Relaxed surfaces of Ba8Cu8O19 (P1)

Miller indices refer to the conventional cell with roughly a = 5.8 Å, b = 9.4 Å, c = 9.9 Å, alpha = 91.3°, beta = 90.5°, gamma = 90.1°. A slab's termination, or an adsorbate's site, needn't be the most stable one. Unless it was free, the lattice is the bulk crystal's, which may come from another functional.

A (1-11) slab (16 Ba, 16 Cu and 38 O atoms, net moment 1.9 μB), relaxed in r2SCAN with the first 22 atoms held:
70
Lattice="10.9028 0 0 -3.2594 10.8865 0 0 0 24.3493" pbc="T T F"
Cu 9.182 5.312 10.785
Cu 7.43 10.683 10.856
O 0.026 6.008 11.275
O 1.479 0.369 11.441
Ba 0.817 3.079 11.691
Ba -0.943 8.567 11.813
O 9.895 1.031 11.914
O 8.321 6.493 11.884
Ba 4.349 1.139 12.041
O 3.626 4.088 12.074
Ba 2.655 6.64 12.108
O 1.831 9.281 12.076
O 9.017 3.742 12.242
O 7.239 9.132 12.318
Ba 6.414 4.515 12.376
Ba 4.607 9.98 12.497
O 7.165 1.864 12.696
O 5.455 7.207 12.764
Cu 8.924 2.265 13.311
Cu 7.201 7.656 13.372
O 2.248 2.081 13.864
Cu 3.484 3.561 13.855
Ba 3.54 6.67 7.942
Ba 4.912 1.269 8.145
O 4.387 4.075 8.213
O 5.888 6.156 8.228
O 7.381 0.643 8.319
O 2.588 9.49 8.392
Cu 5.948 4.548 9.02
Cu 4.198 9.951 9.127
O -0.797 4.248 9.574
O -2.36 9.73 9.628
Cu 2.121 0.259 9.739
Cu 0.741 5.198 9.677
O 2.854 1.936 9.802
O 2.526 5.344 9.774
O 0.646 10.349 9.938
Ba 8.385 2.272 9.968
Cu 3.746 3.815 10.025
O 7.496 4.843 10.028
Ba 6.815 7.699 9.985
O 5.619 2.99 10.079
Cu 2.079 9.268 10.149
O 5.766 10.168 10.091
O 3.778 8.381 10.198
O 0.561 7.579 14.019
Cu 1.621 9.15 13.981
O -0.302 2.758 14.125
Ba 0.256 0.123 14.186
Ba -1.311 5.52 14.161
O -2.047 8.122 14.225
O 2.355 10.783 14.18
O 5.313 2.864 14.312
O 3.58 8.023 14.401
Cu 6.767 1.75 14.527
O 8.462 0.825 14.608
O 6.774 6.154 14.611
Cu 5.082 7.015 14.583
Cu 1.248 3.347 14.98
Cu -0.547 8.746 15.116
O 2.972 3.815 15.654
O 0.468 4.725 15.803
O 1.147 9.184 15.806
Ba 3.795 1.047 15.91
O -1.304 10.161 15.886
Ba 2.107 6.539 16.142
Ba 3.908 10.065 16.146
O 6.398 1.64 16.345
Ba 5.75 4.395 16.306
O 4.676 6.688 16.324

A (1-11) slab (16 Ba, 16 Cu and 38 O atoms, net moment 1.9 μB), relaxed in r2SCAN with the first 35 atoms held:
70
Lattice="10.9028 0 0 -3.2594 10.8865 0 0 0 24.3493" pbc="T T F"
O 6.398 1.64 6.754
Ba 5.75 4.395 6.793
O 4.676 6.688 6.775
Ba 2.107 6.539 6.957
Ba 3.908 10.065 6.953
Ba 3.795 1.047 7.189
O -1.304 10.161 7.214
O 0.468 4.725 7.296
O 1.147 9.184 7.293
O 2.972 3.815 7.446
Cu -0.547 8.746 7.983
Cu 1.248 3.347 8.119
O 8.462 0.825 8.492
O 6.774 6.154 8.489
Cu 5.082 7.015 8.516
Cu 6.767 1.75 8.572
O 3.58 8.023 8.698
O 5.313 2.864 8.788
Ba 0.256 0.123 8.913
Ba -1.311 5.52 8.938
O -2.047 8.122 8.874
O 2.355 10.783 8.919
O -0.302 2.758 8.975
O 0.561 7.579 9.08
Cu 1.621 9.15 9.119
O 2.248 2.081 9.235
Cu 3.484 3.561 9.244
Cu 7.201 7.656 9.727
Cu 8.924 2.265 9.788
O 5.455 7.207 10.335
O 7.165 1.864 10.403
Ba 4.607 9.98 10.602
Ba 6.414 4.515 10.724
O 7.239 9.132 10.781
O 9.017 3.742 10.858
O 3.619 3.99 11.041
O 1.854 9.166 11.039
Ba 4.494 1.233 11.114
Ba 2.755 6.647 11.053
O 9.775 1.035 11.283
O 8.354 6.516 11.289
Ba 0.828 2.945 11.41
Ba -0.895 8.545 11.372
O 1.338 0.357 11.486
O -0.049 5.922 11.901
Cu 7.389 10.725 12.318
Cu 9.146 5.382 12.477
O 3.782 8.379 12.942
O 5.617 2.992 13.049
Cu 2.076 9.274 12.951
Cu 3.732 3.812 13.085
O 7.438 4.882 13.083
Ba 6.796 7.714 13.136
O 5.773 10.144 13.096
O 0.646 10.384 13.118
Cu 2.114 0.273 13.211
O 2.84 1.943 13.205
Ba 8.367 2.316 13.187
O 2.504 5.32 13.32
O -2.344 9.754 13.442
Cu 0.727 5.115 13.465
O -0.87 4.304 13.693
Cu 4.173 9.963 14.008
Cu 5.921 4.554 14.115
O 2.556 9.5 14.723
O 7.327 0.665 14.792
O 4.357 4.071 14.905
O 5.853 6.163 14.904
Ba 4.853 1.255 14.963
Ba 3.504 6.659 15.174

A (1-11) slab with H added as an adsorbate (16 Ba, 16 Cu, 1 H and 38 O atoms, net moment 2.2 μB), relaxed in r2SCAN with the first 35 atoms held:
71
Lattice="10.9028 0 0 -3.2594 10.8865 0 0 0 24.3493" pbc="T T F"
Ba 3.54 6.67 6.692
Ba 4.912 1.269 6.895
O 4.387 4.075 6.963
O 5.888 6.156 6.978
O 7.381 0.643 7.069
O 2.588 9.49 7.142
Cu 5.948 4.548 7.77
Cu 4.198 9.951 7.877
O -0.797 4.248 8.324
Cu 0.741 5.198 8.427
O -2.36 9.73 8.378
Cu 2.121 0.259 8.489
O 2.526 5.344 8.524
O 2.854 1.936 8.552
Ba 8.385 2.272 8.718
Ba 6.815 7.699 8.735
O 0.646 10.349 8.688
O 5.619 2.99 8.829
Cu 3.746 3.815 8.775
O 7.496 4.843 8.778
O 5.766 10.168 8.841
O 3.778 8.381 8.948
Cu 2.079 9.268 8.899
Cu 9.182 5.312 9.535
Cu 7.43 10.683 9.606
O 0.026 6.008 10.025
O 1.479 0.369 10.191
Ba 0.817 3.079 10.441
O 8.321 6.493 10.634
Ba -0.943 8.567 10.563
O 9.895 1.031 10.664
Ba 4.349 1.139 10.791
O 3.626 4.088 10.824
O 1.831 9.281 10.826
Ba 2.655 6.64 10.858
O 9.067 3.765 11.097
Ba 6.375 4.525 11.107
O 7.263 9.142 11.194
Ba 4.612 9.955 11.223
O 7.24 1.941 11.539
O 5.497 7.241 11.603
Cu 8.952 2.314 12.194
Cu 7.205 7.671 12.261
Cu 3.46 3.657 12.613
Cu 1.62 9.179 12.741
O 2.281 2.052 12.767
O 0.569 7.606 12.777
Ba 0.288 0.144 12.898
O -0.239 2.722 12.901
Ba -1.306 5.572 12.928
O 2.367 10.816 12.905
O 5.297 2.874 13.079
O -2.103 8.219 13.077
O 3.573 8.013 13.162
Cu 6.772 1.781 13.332
O 8.494 0.856 13.425
O 6.783 6.164 13.44
Cu 5.081 7.032 13.395
Cu 1.272 3.364 13.785
Cu -0.515 8.705 13.976
O 2.986 3.911 14.418
O 0.456 4.74 14.571
O 1.241 9.233 14.597
Ba 3.868 1.06 14.663
Ba 2.109 6.567 14.912
Ba 3.903 10.046 14.893
O 6.354 1.652 15.141
Ba 5.724 4.42 15.083
O 4.674 6.747 15.143
O -1.373 10.075 15.061
H -2.073 9.597 15.514

A (1-11) slab with H added as an adsorbate (16 Ba, 16 Cu, 1 H and 38 O atoms, net moment 2.9 μB), relaxed in r2SCAN with the first 35 atoms held:
71
Lattice="10.9028 0 0 -3.2594 10.8865 0 0 0 24.3493" pbc="T T F"
O 6.398 1.64 6.754
Ba 5.75 4.395 6.793
O 4.676 6.688 6.775
Ba 2.107 6.539 6.957
Ba 3.908 10.065 6.953
Ba 3.795 1.047 7.189
O -1.304 10.161 7.214
O 0.468 4.725 7.296
O 1.147 9.184 7.293
O 2.972 3.815 7.446
Cu -0.547 8.746 7.983
Cu 1.248 3.347 8.119
O 8.462 0.825 8.492
O 6.774 6.154 8.489
Cu 5.082 7.015 8.516
Cu 6.767 1.75 8.572
O 3.58 8.023 8.698
O 5.313 2.864 8.788
Ba 0.256 0.123 8.913
Ba -1.311 5.52 8.938
O -2.047 8.122 8.874
O 2.355 10.783 8.919
O -0.302 2.758 8.975
O 0.561 7.579 9.08
Cu 1.621 9.15 9.119
O 2.248 2.081 9.235
Cu 3.484 3.561 9.244
Cu 7.201 7.656 9.727
Cu 8.924 2.265 9.788
O 5.455 7.207 10.335
O 7.165 1.864 10.403
Ba 4.607 9.98 10.602
Ba 6.414 4.515 10.724
O 7.239 9.132 10.781
O 9.017 3.742 10.858
O 1.857 9.162 11.04
Ba 4.446 1.217 11.099
O 3.629 3.968 11.051
Ba 2.748 6.649 11.05
O 9.818 1.03 11.245
O 8.345 6.512 11.306
O 1.418 0.321 11.445
Ba 0.843 2.914 11.409
Ba -0.885 8.532 11.381
O -0.061 5.907 11.917
Cu 7.427 10.7 12.278
Cu 9.133 5.364 12.482
O 3.806 8.393 12.928
Cu 2.104 9.297 12.963
Ba 8.346 2.287 13.091
O 5.646 2.92 13.09
Cu 3.721 3.808 13.084
O 7.423 4.865 13.08
Ba 6.751 7.731 13.107
O 5.796 10.305 13.132
O 0.672 10.404 13.128
Cu 2.105 0.25 13.221
O 2.815 1.928 13.273
O 2.483 5.314 13.311
O -2.34 9.717 13.427
Cu 0.709 5.069 13.461
O -0.888 4.239 13.672
Cu 5.915 4.525 14.119
Cu 4.229 9.914 14.088
O 2.515 9.484 14.748
O 4.341 4.053 14.902
O 5.829 6.152 14.873
Ba 4.774 1.259 14.951
Ba 3.474 6.664 15.146
O 7.479 0.649 15.158
H 8.266 0.634 15.71

A (1-11) slab with CH3 added as an adsorbate (16 Ba, 1 C, 16 Cu, 3 H and 38 O atoms, net moment 2.2 μB), relaxed in r2SCAN with the first 35 atoms held:
74
Lattice="10.9028 0 0 -3.2594 10.8865 0 0 0 24.3493" pbc="T T F"
Ba 3.54 6.67 6.692
Ba 4.912 1.269 6.895
O 4.387 4.075 6.963
O 5.888 6.156 6.978
O 7.381 0.643 7.069
O 2.588 9.49 7.142
Cu 5.948 4.548 7.77
Cu 4.198 9.951 7.877
O -0.797 4.248 8.324
Cu 0.741 5.198 8.427
O -2.36 9.73 8.378
Cu 2.121 0.259 8.489
O 2.526 5.344 8.524
O 2.854 1.936 8.552
Ba 8.385 2.272 8.718
Ba 6.815 7.699 8.735
O 0.646 10.349 8.688
O 5.619 2.99 8.829
Cu 3.746 3.815 8.775
O 7.496 4.843 8.778
O 5.766 10.168 8.841
O 3.778 8.381 8.948
Cu 2.079 9.268 8.899
Cu 9.182 5.312 9.535
Cu 7.43 10.683 9.606
O 0.026 6.008 10.025
O 1.479 0.369 10.191
Ba 0.817 3.079 10.441
O 8.321 6.493 10.634
Ba -0.943 8.567 10.563
O 9.895 1.031 10.664
Ba 4.349 1.139 10.791
O 3.626 4.088 10.824
O 1.831 9.281 10.826
Ba 2.655 6.64 10.858
O 9.066 3.764 11.093
Ba 6.375 4.525 11.107
O 7.258 9.144 11.193
Ba 4.608 9.954 11.222
O 7.237 1.941 11.538
O 5.494 7.24 11.604
Cu 8.951 2.313 12.19
Cu 7.205 7.67 12.257
Cu 3.46 3.657 12.614
Cu 1.614 9.18 12.748
O 2.281 2.052 12.768
O 0.57 7.605 12.783
Ba 0.279 0.144 12.897
O -0.239 2.723 12.901
Ba -1.303 5.568 12.924
O 2.365 10.814 12.91
O 5.297 2.876 13.082
O -2.088 8.211 13.052
O 3.574 8.019 13.166
Cu 6.774 1.781 13.332
O 8.495 0.855 13.422
O 6.785 6.167 13.442
Cu 5.081 7.034 13.397
Cu 1.273 3.365 13.786
Cu -0.527 8.695 13.985
O 2.987 3.914 14.418
O 0.456 4.74 14.575
O 1.221 9.238 14.604
Ba 3.875 1.06 14.657
Ba 2.108 6.57 14.912
Ba 3.92 10.049 14.896
O 6.359 1.653 15.141
Ba 5.727 4.423 15.084
O 4.674 6.747 15.145
O -1.395 10.066 15.069
H 7.739 8.977 15.231
C -2.513 9.656 15.807
H -3.107 10.53 16.128
H -2.231 9.119 16.725

A (1-11) slab with CH3 added as an adsorbate (16 Ba, 1 C, 16 Cu, 3 H and 38 O atoms, net moment 3 μB), relaxed in r2SCAN with the first 35 atoms held:
74
Lattice="10.9028 0 0 -3.2594 10.8865 0 0 0 24.3493" pbc="T T F"
O 6.398 1.64 6.754
Ba 5.75 4.395 6.793
O 4.676 6.688 6.775
Ba 2.107 6.539 6.957
Ba 3.908 10.065 6.953
Ba 3.795 1.047 7.189
O -1.304 10.161 7.214
O 0.468 4.725 7.296
O 1.147 9.184 7.293
O 2.972 3.815 7.446
Cu -0.547 8.746 7.983
Cu 1.248 3.347 8.119
O 8.462 0.825 8.492
O 6.774 6.154 8.489
Cu 5.082 7.015 8.516
Cu 6.767 1.75 8.572
O 3.58 8.023 8.698
O 5.313 2.864 8.788
Ba 0.256 0.123 8.913
Ba -1.311 5.52 8.938
O -2.047 8.122 8.874
O 2.355 10.783 8.919
O -0.302 2.758 8.975
O 0.561 7.579 9.08
Cu 1.621 9.15 9.119
O 2.248 2.081 9.235
Cu 3.484 3.561 9.244
Cu 7.201 7.656 9.727
Cu 8.924 2.265 9.788
O 5.455 7.207 10.335
O 7.165 1.864 10.403
Ba 4.607 9.98 10.602
Ba 6.414 4.515 10.724
O 7.239 9.132 10.781
O 9.017 3.742 10.858
Ba 2.746 6.649 11.05
O 1.863 9.164 11.043
Ba 4.443 1.214 11.098
O 3.63 3.972 11.052
O 9.822 1.032 11.24
O 8.351 6.512 11.307
O 1.416 0.319 11.44
Ba 0.846 2.912 11.409
Ba -0.885 8.533 11.38
O -0.052 5.906 11.914
Cu 7.426 10.696 12.272
Cu 9.142 5.362 12.48
O 3.825 8.402 12.949
Cu 2.102 9.302 12.965
Ba 8.351 2.288 13.086
O 5.654 2.919 13.09
Cu 3.728 3.821 13.079
O 7.433 4.861 13.08
Ba 6.757 7.727 13.103
O 5.774 10.308 13.12
O 0.662 10.399 13.14
Cu 2.1 0.25 13.226
O 2.817 1.924 13.279
O 2.492 5.327 13.314
O -2.348 9.716 13.426
Cu 0.718 5.072 13.462
O -0.877 4.236 13.667
Cu 5.926 4.522 14.12
Cu 4.233 9.903 14.084
O 2.538 9.505 14.754
Ba 4.764 1.27 14.941
O 4.347 4.056 14.9
O 5.845 6.148 14.88
O 7.514 0.61 15.153
Ba 3.492 6.645 15.163
H 9.587 0.614 15.393
C 8.658 0.794 15.953
H 8.683 1.821 16.345
H 8.666 0.117 16.817

A (1-11) slab (16 Ba, 16 Cu and 38 O atoms, net moment 1.5 μB), relaxed in r2SCAN with the first 35 atoms held:
70
Lattice="10.9028 0 0 -3.2594 10.8865 0 0 0 24.3493" pbc="T T F"
Ba 3.54 6.67 6.692
Ba 4.912 1.269 6.895
O 4.387 4.075 6.963
O 5.888 6.156 6.978
O 7.381 0.643 7.069
O 2.588 9.49 7.142
Cu 5.948 4.548 7.77
Cu 4.198 9.951 7.877
O -0.797 4.248 8.324
Cu 0.741 5.198 8.427
O -2.36 9.73 8.378
Cu 2.121 0.259 8.489
O 2.526 5.344 8.524
O 2.854 1.936 8.552
Ba 8.385 2.272 8.718
Ba 6.815 7.699 8.735
O 0.646 10.349 8.688
O 5.619 2.99 8.829
Cu 3.746 3.815 8.775
O 7.496 4.843 8.778
O 5.766 10.168 8.841
O 3.778 8.381 8.948
Cu 2.079 9.268 8.899
Cu 9.182 5.312 9.535
Cu 7.43 10.683 9.606
O 0.026 6.008 10.025
O 1.479 0.369 10.191
Ba 0.817 3.079 10.441
O 8.321 6.493 10.634
Ba -0.943 8.567 10.563
O 9.895 1.031 10.664
Ba 4.349 1.139 10.791
O 3.626 4.088 10.824
O 1.831 9.281 10.826
Ba 2.655 6.64 10.858
O 9.055 3.753 11.074
Ba 6.374 4.533 11.107
O 7.287 9.153 11.221
Ba 4.619 9.963 11.229
O 7.225 1.944 11.533
O 5.505 7.277 11.622
Cu 8.938 2.312 12.182
Cu 7.211 7.683 12.283
Cu 3.454 3.67 12.612
O 2.254 2.122 12.739
Cu 1.631 9.17 12.732
O 0.574 7.596 12.785
O -0.262 2.751 12.907
Ba -1.31 5.525 12.943
O 2.367 10.808 12.915
Ba 0.259 0.154 12.979
O -2.014 8.057 13.05
O 5.29 2.892 13.078
O 3.563 8.03 13.179
Cu 6.756 1.791 13.329
O 8.467 0.871 13.425
O 6.766 6.166 13.446
Cu 5.068 7.038 13.408
Cu 1.249 3.388 13.788
Cu -0.531 8.758 13.891
O 2.953 3.934 14.409
O 0.438 4.733 14.622
O 1.152 9.22 14.563
Ba 3.796 1.072 14.678
O -1.298 10.165 14.657
Ba 2.084 6.574 14.932
Ba 3.897 10.086 14.907
O 6.36 1.662 15.135
Ba 5.722 4.416 15.094
O 4.643 6.72 15.143

A (1-11) slab with O2H added as an adsorbate (16 Ba, 16 Cu, 1 H and 40 O atoms, net moment 0.9 μB), relaxed in r2SCAN with the first 35 atoms held:
73
Lattice="10.9028 0 0 -3.2594 10.8865 0 0 0 24.3493" pbc="T T F"
O 6.398 1.64 6.754
Ba 5.75 4.395 6.793
O 4.676 6.688 6.775
Ba 2.107 6.539 6.957
Ba 3.908 10.065 6.953
Ba 3.795 1.047 7.189
O -1.304 10.161 7.214
O 0.468 4.725 7.296
O 1.147 9.184 7.293
O 2.972 3.815 7.446
Cu -0.547 8.746 7.983
Cu 1.248 3.347 8.119
O 8.462 0.825 8.492
O 6.774 6.154 8.489
Cu 5.082 7.015 8.516
Cu 6.767 1.75 8.572
O 3.58 8.023 8.698
O 5.313 2.864 8.788
Ba 0.256 0.123 8.913
Ba -1.311 5.52 8.938
O -2.047 8.122 8.874
O 2.355 10.783 8.919
O -0.302 2.758 8.975
O 0.561 7.579 9.08
Cu 1.621 9.15 9.119
O 2.248 2.081 9.235
Cu 3.484 3.561 9.244
Cu 7.201 7.656 9.727
Cu 8.924 2.265 9.788
O 5.455 7.207 10.335
O 7.165 1.864 10.403
Ba 4.607 9.98 10.602
Ba 6.414 4.515 10.724
O 7.239 9.132 10.781
O 9.017 3.742 10.858
O 3.645 3.996 11.026
Ba 2.776 6.67 11.024
O 1.831 9.173 11.034
Ba 4.501 1.227 11.105
O 9.758 1.053 11.302
O 8.395 6.503 11.312
Ba 0.838 2.979 11.409
Ba -0.91 8.546 11.387
O 1.313 0.362 11.481
O -0.02 5.784 12.076
Cu 7.368 10.73 12.321
Cu 9.105 5.422 12.581
O 3.748 8.399 12.923
Cu 2.053 9.279 12.941
O 5.596 2.995 13.032
Cu 3.692 3.799 13.037
O 7.395 4.901 13.099
O 5.755 10.151 13.106
O 0.621 10.382 13.101
Cu 2.093 0.272 13.19
O 2.82 1.94 13.153
Ba 8.353 2.331 13.199
O 2.415 5.291 13.151
Ba 6.738 7.719 13.161
O -2.359 9.751 13.433
Cu 0.68 5.124 13.66
O -0.999 4.488 13.947
Cu 4.139 9.974 13.996
Cu 5.854 4.564 14.099
O 2.522 9.512 14.703
O 7.278 0.691 14.751
O 4.285 4.059 14.852
O 5.734 6.163 14.882
Ba 4.804 1.264 14.964
Ba 3.318 6.546 15.224
O 1.218 4.72 15.37
H -0.588 4.963 15.821
O 0.228 5.335 16.218

A (1-11) slab with O2H added as an adsorbate (16 Ba, 16 Cu, 1 H and 40 O atoms, net moment 0.9 μB), relaxed in r2SCAN with the first 35 atoms held:
73
Lattice="10.9028 0 0 -3.2594 10.8865 0 0 0 24.3493" pbc="T T F"
O 6.398 1.64 6.754
Ba 5.75 4.395 6.793
O 4.676 6.688 6.775
Ba 2.107 6.539 6.957
Ba 3.908 10.065 6.953
Ba 3.795 1.047 7.189
O -1.304 10.161 7.214
O 0.468 4.725 7.296
O 1.147 9.184 7.293
O 2.972 3.815 7.446
Cu -0.547 8.746 7.983
Cu 1.248 3.347 8.119
O 8.462 0.825 8.492
O 6.774 6.154 8.489
Cu 5.082 7.015 8.516
Cu 6.767 1.75 8.572
O 3.58 8.023 8.698
O 5.313 2.864 8.788
Ba 0.256 0.123 8.913
Ba -1.311 5.52 8.938
O -2.047 8.122 8.874
O 2.355 10.783 8.919
O -0.302 2.758 8.975
O 0.561 7.579 9.08
Cu 1.621 9.15 9.119
O 2.248 2.081 9.235
Cu 3.484 3.561 9.244
Cu 7.201 7.656 9.727
Cu 8.924 2.265 9.788
O 5.455 7.207 10.335
O 7.165 1.864 10.403
Ba 4.607 9.98 10.602
Ba 6.414 4.515 10.724
O 7.239 9.132 10.781
O 9.017 3.742 10.858
O 3.615 4.015 11.034
O 1.834 9.169 11.032
Ba 4.499 1.233 11.106
Ba 2.753 6.648 11.064
O 9.76 1.042 11.295
O 8.436 6.509 11.3
Ba 0.824 2.967 11.421
Ba -0.893 8.551 11.386
O 1.321 0.361 11.479
O 0.027 5.821 12.146
Cu 7.378 10.727 12.319
Cu 9.141 5.386 12.54
O 3.766 8.406 12.906
Cu 2.063 9.287 12.933
O 5.605 2.987 13.017
Cu 3.696 3.809 13.044
O 7.388 4.928 13.075
Ba 6.799 7.703 13.149
O 5.774 10.138 13.108
O 0.631 10.389 13.103
Cu 2.103 0.28 13.191
O 2.835 1.941 13.155
Ba 8.344 2.314 13.196
O 2.434 5.318 13.288
O -2.343 9.757 13.432
Cu 0.688 5.001 13.705
O -0.982 4.333 13.8
Cu 4.16 9.975 13.989
Cu 5.869 4.544 14.09
O 2.544 9.504 14.704
O 7.304 0.671 14.775
O 5.745 6.16 14.849
O 4.31 3.987 14.878
Ba 4.827 1.236 14.968
Ba 3.412 6.779 15.182
O 0.975 4.137 15.292
H 2.908 4.117 15.566
O 2.111 4.521 16.039
